Relaxed surfaces of Fe3Al8 (C2/c)

Miller indices refer to the conventional cell with roughly a = 11.3 Å, b = 6.4 Å, c = 8.6 Å, beta = 104.6°. A slab's termination, or an adsorbate's site, needn't be the most stable one. Unless it was free, the lattice is the bulk crystal's, which may come from another functional.

A (10-1) slab (64 Al and 24 Fe atoms), relaxed in r2SCAN:
88
Lattice="6.3912 0 0 0 12.283 0 0 0 28.5735" pbc="T T F"
Al 5.585 0.963 7.315
Al 4.006 3.093 7.325
Al 4.001 7.105 7.315
Al 5.581 9.235 7.324
Al 5.895 5.123 7.476
Al 3.691 11.265 7.476
Al 1.723 3.675 8.313
Al 1.472 9.816 8.313
Al 1.444 0.582 8.478
Al 1.751 6.723 8.478
Fe 3.671 5.116 8.602
Fe 5.916 11.257 8.602
Fe 3.692 1.075 8.68
Fe 5.931 2.97 8.667
Fe 5.894 7.216 8.68
Fe 3.655 9.112 8.667
Al 5.833 5.046 10.031
Al 3.753 11.188 10.031
Al 5.631 0.988 10.147
Al 3.841 3.126 10.067
Al 3.954 7.13 10.146
Al 5.746 9.267 10.066
Al 0.79 2.968 10.899
Al 2.369 5.157 10.861
Al 2.405 9.11 10.9
Al 0.827 11.298 10.861
Al 2.714 1.022 11.074
Al 0.481 7.163 11.074
Al 4.552 5.553 12.325
Al 5.035 11.69 12.325
Fe 0.518 1.011 12.396
Fe 2.733 3.151 12.385
Fe 0.446 4.98 12.395
Fe 2.676 7.153 12.396
Fe 0.462 9.293 12.385
Fe 2.749 11.122 12.395
Al 5.052 2.734 12.479
Al 4.536 8.872 12.479
Al 2.741 0.952 13.69
Al 0.455 7.093 13.691
Al 2.449 5.176 13.846
Al 0.747 11.318 13.846
Al 0.833 2.988 13.92
Al 2.363 9.13 13.92
Al 5.558 1.024 14.653
Al 5.644 4.977 14.727
Al 4.028 7.165 14.654
Al 3.942 11.119 14.728
Al 3.65 3.06 14.883
Al 5.936 9.202 14.883
Al 1.34 1.278 16.094
Al 1.856 7.423 16.095
Fe 3.658 0.861 16.189
Fe 5.873 3.001 16.178
Al 1.356 4.604 16.248
Fe 3.642 5.173 16.179
Fe 5.929 7.002 16.189
Fe 3.715 9.142 16.178
Al 1.839 10.742 16.248
Fe 5.945 11.314 16.179
Al 3.677 2.99 17.5
Al 5.91 9.131 17.5
Al 5.601 1.043 17.674
Al 5.564 4.996 17.713
Al 3.986 7.184 17.674
Al 4.022 11.138 17.712
Al 0.76 3.024 18.427
Al 2.437 9.165 18.428
Al 2.55 0.886 18.507
Al 2.638 5.107 18.543
Al 0.646 7.027 18.507
Al 0.558 11.248 18.542
Fe 0.46 1.041 19.907
Fe 2.699 2.937 19.893
Fe 2.736 7.183 19.907
Fe 0.497 9.078 19.894
Fe 0.476 5.037 19.972
Fe 2.721 11.179 19.972
Al 4.948 3.429 20.095
Al 4.64 9.572 20.096
Al 4.668 0.337 20.261
Al 4.919 6.479 20.261
Al 2.701 5.03 21.097
Al 0.496 11.172 21.097
Al 2.386 0.918 21.249
Al 0.811 7.06 21.249
Al 0.807 3.049 21.258
Al 2.39 9.19 21.258

A (20-1) slab (64 Al and 24 Fe atoms), relaxed in r2SCAN:
88
Lattice="6.3912 0 0 0 17.9765 0 0 0 24.3283" pbc="T T F"
Al 0.475 2.466 7.234
Al 3.671 11.454 7.234
Fe 0.586 4.894 7.478
Fe 3.781 13.883 7.478
Al 4.668 4.184 7.561
Al 1.473 13.173 7.561
Al 2.366 0.673 7.801
Al 0.513 7.364 7.795
Al 5.562 9.661 7.801
Al 3.709 16.352 7.795
Fe 2.641 3.08 8.344
Fe 5.837 12.068 8.344
Al 4.654 1.565 8.608
Al 1.458 10.554 8.608
Al 4.02 7.695 8.71
Al 0.824 16.683 8.71
Al 2.519 5.529 8.777
Al 5.714 14.517 8.777
Fe 0.465 1.035 9.286
Fe 3.66 10.023 9.286
Al 0.484 3.492 9.624
Al 5.859 5.883 9.638
Al 3.679 12.481 9.624
Al 2.663 14.871 9.638
Fe 5.923 8.361 10.012
Fe 2.727 17.349 10.012
Al 1.86 8.069 10.149
Al 5.055 17.057 10.149
Al 4.039 3.971 10.323
Al 0.844 12.959 10.323
Al 2.549 1.797 10.424
Al 5.745 10.785 10.424
Fe 3.704 6.439 10.863
Fe 0.509 15.427 10.863
Al 5.588 1.955 11.293
Al 2.392 10.943 11.293
Al 1.856 4.884 11.489
Al 4.037 8.868 11.474
Al 5.052 13.872 11.489
Al 0.842 17.856 11.474
Fe 5.941 4.446 11.797
Fe 2.745 13.434 11.797
Al 5.952 6.918 12.042
Al 2.756 15.906 12.042
Al 3.635 0.331 12.287
Al 0.439 9.32 12.287
Fe 3.646 2.803 12.531
Fe 0.45 11.791 12.531
Al 1.34 2.365 12.839
Al 4.535 11.353 12.839
Al 2.354 7.37 12.854
Al 5.549 16.358 12.854
Al 3.999 5.294 13.035
Al 0.804 14.282 13.035
Fe 5.882 0.81 13.465
Fe 2.687 9.799 13.465
Al 0.646 5.452 13.904
Al 3.842 14.44 13.904
Al 5.548 3.278 14.005
Al 2.352 12.266 14.005
Al 4.531 8.169 14.179
Al 1.336 17.157 14.179
Fe 0.469 7.876 14.316
Fe 3.664 16.864 14.316
Al 3.728 1.366 14.69
Al 2.712 3.756 14.704
Al 0.532 10.354 14.69
Al 5.908 12.745 14.704
Fe 2.731 6.214 15.042
Fe 5.926 15.202 15.042
Al 0.677 1.72 15.551
Al 2.371 8.542 15.618
Al 3.872 10.708 15.551
Al 5.567 17.53 15.618
Al 4.933 5.683 15.721
Al 1.737 14.672 15.721
Fe 0.554 4.169 15.984
Fe 3.75 13.157 15.984
Al 0.829 6.576 16.527
Al 5.878 8.874 16.533
Al 4.025 15.564 16.527
Al 2.682 17.862 16.533
Al 4.918 3.065 16.767
Al 1.723 12.053 16.767
Fe 2.61 2.354 16.85
Fe 5.806 11.343 16.85
Al 2.72 4.783 17.094
Al 5.916 13.771 17.094

A (201) slab (96 Al and 36 Fe atoms), relaxed in r2SCAN with the first 44 atoms held:
132
Lattice="6.3912 0 0 0 22.7776 0 0 0 25.1748" pbc="T T F"
Al 1.371 9.34 11.164
Al 4.567 20.729 11.164
Fe 3.657 1.856 11.456
Al 2.728 4.356 11.527
Al 5.565 7.934 11.527
Al 5.657 10.92 11.471
Fe 0.461 13.245 11.456
Al 5.923 15.745 11.527
Al 2.37 19.323 11.527
Al 2.462 22.309 11.471
Al 5.565 3.388 11.601
Fe 0.501 5.661 11.564
Al 2.728 6.966 11.6
Al 2.37 14.777 11.601
Fe 3.696 17.05 11.564
Al 5.923 18.354 11.6
Al 5.657 0.402 11.657
Fe 3.657 9.466 11.672
Al 2.462 11.79 11.657
Fe 0.461 20.855 11.672
Al 1.371 1.982 11.964
Al 4.567 13.371 11.964
Al 5.02 5.566 13.211
Al 1.824 16.955 13.211
Al 0.734 7.146 13.518
Fe 5.93 9.471 13.503
Al 3.93 18.535 13.518
Fe 2.734 20.86 13.503
Al 3.663 0.582 13.575
Fe 5.891 1.887 13.611
Al 3.663 3.192 13.647
Al 0.826 4.16 13.574
Al 4.022 11.003 13.648
Al 0.468 11.971 13.575
Fe 2.695 13.276 13.611
Al 0.468 14.58 13.647
Al 4.022 15.549 13.574
Al 0.826 22.391 13.648
Fe 2.734 5.692 13.719
Al 3.93 8.016 13.704
Fe 5.93 17.081 13.719
Al 0.734 19.405 13.704
Al 1.824 9.597 14.011
Al 5.02 20.985 14.011
Al 2.368 7.135 7.229
Al 5.564 18.523 7.229
Al 5.883 0.42 7.32
Al 2.25 3.998 7.296
Al 2.687 11.809 7.32
Al 5.446 15.386 7.296
Fe 3.739 1.845 7.397
Al 5.943 3.193 7.444
Al 5.654 7.877 7.424
Fe 3.685 9.409 7.376
Al 5.615 10.952 7.361
Fe 0.543 13.233 7.397
Al 2.747 14.582 7.444
Al 2.459 19.265 7.424
Fe 0.489 20.798 7.376
Al 2.419 22.341 7.361
Al 4.435 5.433 7.517
Al 1.239 16.822 7.517
Fe 0.409 5.608 7.673
Fe 3.605 16.997 7.673
Al 1.457 9.507 8.096
Al 4.653 20.896 8.096
Al 1.769 1.699 8.983
Al 4.964 13.088 8.983
Al 3.872 3.314 9.393
Fe 2.724 5.65 9.405
Al 3.664 8.072 9.443
Al 0.676 14.703 9.393
Fe 5.919 17.039 9.405
Al 0.468 19.461 9.443
Al 3.994 0.318 9.469
Al 0.789 7.185 9.546
Fe 5.888 9.409 9.501
Al 3.673 10.747 9.533
Al 0.798 11.707 9.469
Al 3.984 18.573 9.546
Fe 2.692 20.798 9.501
Al 0.477 22.136 9.533
Fe 5.905 1.858 9.618
Al 0.764 4.127 9.624
Fe 2.71 13.246 9.618
Al 3.96 15.516 9.624
Al 4.994 5.715 10.075
Al 1.799 17.104 10.075
Al 1.397 1.833 15.1
Al 4.592 13.221 15.1
Al 5.602 0.363 15.628
Al 5.627 3.421 15.551
Fe 0.486 5.69 15.557
Al 5.914 8.19 15.642
Al 2.407 11.752 15.628
Al 2.431 14.81 15.551
Fe 3.682 17.079 15.557
Al 2.718 19.579 15.642
Al 2.397 7.23 15.706
Fe 3.699 9.528 15.674
Al 5.923 10.865 15.731
Al 5.593 18.619 15.706
Fe 0.503 20.916 15.674
Al 2.727 22.253 15.731
Fe 3.667 1.898 15.77
Al 2.519 4.234 15.782
Fe 0.472 13.287 15.77
Al 5.715 15.622 15.782
Al 4.622 5.849 16.192
Al 1.427 17.238 16.192
Al 1.739 9.429 17.079
Al 4.934 20.818 17.079
Fe 5.982 1.94 17.502
Fe 2.786 13.328 17.502
Al 1.956 2.115 17.658
Al 0.448 4.355 17.731
Al 5.152 13.504 17.658
Al 3.644 15.744 17.731
Fe 2.653 5.703 17.777
Al 3.972 7.985 17.814
Fe 5.902 9.527 17.799
Al 3.932 11.06 17.75
Fe 5.848 17.092 17.777
Al 0.777 19.373 17.814
Fe 2.706 20.916 17.799
Al 0.737 22.449 17.75
Al 4.023 0.413 17.946
Al 4.141 3.55 17.879
Al 0.509 7.128 17.855
Al 0.827 11.802 17.946
Al 0.945 14.939 17.879
Al 3.704 18.516 17.855
